Relaxed structures from a DFT study of the gas-phase reaction WF6 + cyclo[OSiH2OSiH2OSiH2] → W(OSiH2OSiH2OSiH2F)F5; second reactant: a molecular model of a siloxane ring of three Si, surface modeled: silica

They can include metastable forms and fragments. Learned potentials proposed many of the starting structures.

A free molecule (6 F, 6 H, 3 O, 3 Si and 1 W atoms, singlet), relaxed in ωB97X-D3(BJ):
19
pbc="F F F"
W 0.256 -0.072 2.339
F -0.933 -0.755 3.59
F 1.052 -1.744 2.331
F -0.62 1.543 2.455
F 1.385 0.459 3.692
F -0.952 -0.645 1.041
O 1.382 0.503 1.03
Si 2.046 0.4 -0.505
H 3.43 -0.073 -0.315
H 1.97 1.744 -1.101
O 1.213 -0.695 -1.346
Si -0.139 -1.394 -1.952
H 0.174 -1.856 -3.319
H -0.536 -2.508 -1.068
O -1.345 -0.3 -2.06
Si -2.002 1.017 -1.376
H -3.035 0.656 -0.388
H -2.511 1.905 -2.44
F -0.835 1.814 -0.61
